Relaxed surfaces of La2Pt5B2 (P4/mmm)

Miller indices refer to the conventional cell with roughly a = 4.0 Å, c = 9.3 Å. A slab's termination, or an adsorbate's site, needn't be the most stable one. Unless it was free, the lattice is the bulk crystal's, which may come from another functional.

A (112) slab (10 B, 10 La and 25 Pt atoms), relaxed in LDA with the first 17 atoms held:
45
Lattice="5.6014 0 0 0 10.8388 0 0 0 26.9187" pbc="T T F"
B 2.801 10.734 11.906
La 0 1.077 12.619
Pt 1.4 3.793 12.623
Pt 4.201 3.793 12.623
Pt 0 6.497 12.619
La 2.801 6.497 12.619
Pt 1.4 9.2 12.615
Pt 4.201 9.2 12.615
B 2.801 2.259 13.333
B 0 9.287 14.303
Pt 1.4 2.346 15.021
Pt 4.201 2.346 15.021
La 0 5.049 15.017
Pt 2.801 5.049 15.017
Pt 1.4 7.753 15.013
Pt 4.201 7.753 15.013
La 2.801 10.469 15.017
La 0 4.395 7.366
La 2.801 9.96 7.482
Pt 1.427 1.839 7.731
Pt 4.175 1.839 7.731
Pt 1.389 7.149 7.67
Pt 4.212 7.149 7.67
Pt 0 9.518 7.934
B 0 0.671 8.655
B 2.801 6.551 9.101
Pt 1.424 5.04 9.816
Pt 4.178 5.04 9.816
La 0 7.787 10.137
La 2.801 2.456 10.185
Pt 2.801 8.304 10.232
Pt 1.372 10.653 10.196
Pt 4.229 10.653 10.196
B 0 4.832 11.333
B 0 1.009 15.946
B 2.801 8.148 16.777
Pt 1.467 6.24 17.331
Pt 4.135 6.24 17.331
Pt 0 2.935 17.43
Pt 1.437 0.496 17.451
Pt 4.164 0.496 17.451
B 2.801 9.709 17.542
La 0 8.772 17.608
La 2.801 3.451 17.734
B 0 4.89 17.889

A (001) slab (4 B, 4 La and 10 Pt atoms), relaxed in LDA with the first 8 atoms held:
18
Lattice="3.9608 0 0 0 3.9608 0 0 0 31.8858" pbc="T T F"
Pt 1.98 0 12.474
Pt 0 1.98 12.474
La 0 0 14.787
Pt 1.98 1.98 14.787
Pt 1.98 0 17.099
Pt 0 1.98 17.099
B 1.98 1.98 18.045
La 0 0 19.426
Pt 1.98 0 7.864
Pt 0 1.98 7.864
B 1.98 1.98 8.617
La 0 0 10.075
B 1.98 1.98 11.525
B 1.98 1.98 20.83
Pt 1.98 0 21.742
Pt 0 1.98 21.742
Pt 1.98 1.98 23.804
La 0 0 24.293

A (113) slab (20 B, 20 La and 50 Pt atoms), relaxed in LDA with the first 28 atoms held:
90
Lattice="5.6014 0 0 0 25.036 0 0 0 26.0205" pbc="T T F"
Pt 1.4 9.533 11.448
Pt 4.201 9.533 11.448
Pt 1.4 22.051 11.448
Pt 4.201 22.051 11.448
La 2.801 12.198 11.972
La 0 24.716 11.972
Pt 1.4 2.344 12.496
Pt 4.201 2.344 12.496
Pt 1.4 14.862 12.496
Pt 4.201 14.862 12.496
B 2.801 0.703 12.899
B 0 13.221 12.899
Pt 0 4.999 13.01
La 2.801 4.999 13.01
La 0 17.517 13.01
Pt 2.801 17.517 13.01
B 2.801 9.294 13.121
B 0 21.812 13.121
Pt 1.4 7.653 13.524
Pt 4.201 7.653 13.524
Pt 1.4 20.171 13.524
Pt 4.201 20.171 13.524
La 0 10.318 14.048
La 2.801 22.836 14.048
Pt 1.4 0.464 14.572
Pt 4.201 0.464 14.572
Pt 1.4 12.983 14.572
Pt 4.201 12.983 14.572
La 0 4.467 7.899
Pt 1.402 6.804 8.314
Pt 4.199 6.804 8.314
La 2.801 9.358 8.481
Pt 1.459 19.122 8.51
Pt 4.143 19.122 8.51
La 0 21.635 8.456
Pt 0 9.247 8.92
Pt 2.801 21.679 8.906
Pt 1.353 24.282 9.312
Pt 4.248 24.282 9.312
B 2.801 5.584 9.395
Pt 1.426 11.887 9.353
Pt 4.176 11.887 9.353
B 0 17.946 9.42
B 0 0.862 9.586
B 2.801 13.462 9.631
La 0 14.402 9.727
La 2.801 1.652 9.921
Pt 1.387 4.211 10.402
Pt 4.214 4.211 10.402
B 2.801 23.277 10.434
B 0 10.801 10.47
Pt 1.462 16.779 10.452
Pt 4.139 16.779 10.452
B 0 2.302 10.706
B 2.801 14.89 10.703
La 0 6.934 10.865
La 2.801 19.472 10.931
Pt 0 19.635 10.937
Pt 2.801 7.141 10.954
Pt 2.801 2.856 15.066
Pt 0 15.398 15.084
La 2.801 15.561 15.09
La 0 3.064 15.155
B 0 7.695 15.314
B 2.801 20.143 15.318
Pt 1.387 5.787 15.619
Pt 4.214 5.787 15.619
B 2.801 11.756 15.586
Pt 1.462 18.255 15.568
Pt 4.139 18.255 15.568
B 0 24.232 15.551
La 2.801 8.345 16.099
La 0 20.631 16.294
B 0 9.135 16.434
B 2.801 21.571 16.389
B 2.801 4.413 16.625
B 0 17.087 16.6
Pt 1.353 10.751 16.709
Pt 4.248 10.751 16.709
Pt 1.426 23.146 16.668
Pt 4.176 23.146 16.668
Pt 0 0.75 17.1
Pt 2.801 13.354 17.114
La 2.801 0.639 17.54
Pt 1.459 15.911 17.511
Pt 4.143 15.911 17.511
La 0 13.398 17.564
Pt 1.402 3.193 17.706
Pt 4.199 3.193 17.706
La 0 5.53 18.121

A (102) slab (16 B, 16 La and 40 Pt atoms), relaxed in LDA:
72
Lattice="7.9216 0 0 0 12.2007 0 0 0 27.6989" pbc="T T F"
Pt 5.941 11.298 8.116
Pt 1.98 1.631 8.31
Pt 5.941 1.766 8.289
La 4.029 9.57 9.001
La 7.854 9.57 9.001
La 0.013 3.577 9.168
La 3.948 3.577 9.168
Pt 3.964 6.425 9.293
Pt 7.919 6.425 9.293
Pt 3.978 0.598 9.643
Pt 7.905 0.598 9.643
B 1.98 7.058 9.635
B 5.941 7.075 9.662
B 1.98 1.426 10.395
B 5.941 1.489 10.4
Pt 1.98 5.044 10.755
Pt 5.941 5.057 10.776
Pt 1.98 8.714 10.839
Pt 5.941 8.688 10.93
Pt 1.98 11.474 10.854
Pt 5.941 11.469 10.909
B 1.98 2.959 11.621
B 5.941 2.961 11.609
La 0.02 6.975 12.177
La 3.94 6.975 12.177
Pt 0.014 10.089 12.247
Pt 3.947 10.089 12.247
Pt 0 3.886 12.296
Pt 3.96 3.886 12.296
La 0 0.92 12.522
La 3.961 0.92 12.522
B 1.98 10.668 12.845
B 5.941 10.655 12.85
Pt 5.941 5.768 13.824
Pt 5.941 8.749 13.823
Pt 1.98 8.755 13.834
Pt 1.98 2.794 13.876
Pt 5.941 2.788 13.865
Pt 1.98 5.775 13.875
B 1.98 0.888 14.849
B 5.941 0.875 14.854
La 0 10.623 15.177
La 3.96 10.623 15.177
Pt 0 7.657 15.403
Pt 3.961 7.657 15.403
Pt 3.975 1.454 15.452
Pt 7.908 1.454 15.452
La 3.981 4.568 15.522
La 7.901 4.568 15.522
B 1.98 8.582 16.09
B 5.941 8.584 16.078
Pt 1.98 0.074 16.79
Pt 5.941 0.069 16.845
Pt 1.98 2.855 16.769
Pt 5.941 2.829 16.86
Pt 1.98 6.486 16.923
Pt 5.941 6.499 16.944
B 1.98 10.054 17.299
B 5.941 10.117 17.304
B 1.98 4.468 18.037
B 5.941 4.485 18.064
Pt 0.017 10.945 18.056
Pt 3.944 10.945 18.056
Pt 0.003 5.118 18.406
Pt 3.958 5.118 18.406
La 3.974 7.966 18.53
La 7.908 7.966 18.53
La 0.068 1.973 18.698
La 3.893 1.973 18.698
Pt 1.98 9.777 19.409
Pt 5.941 9.912 19.389
Pt 1.98 0.245 19.583
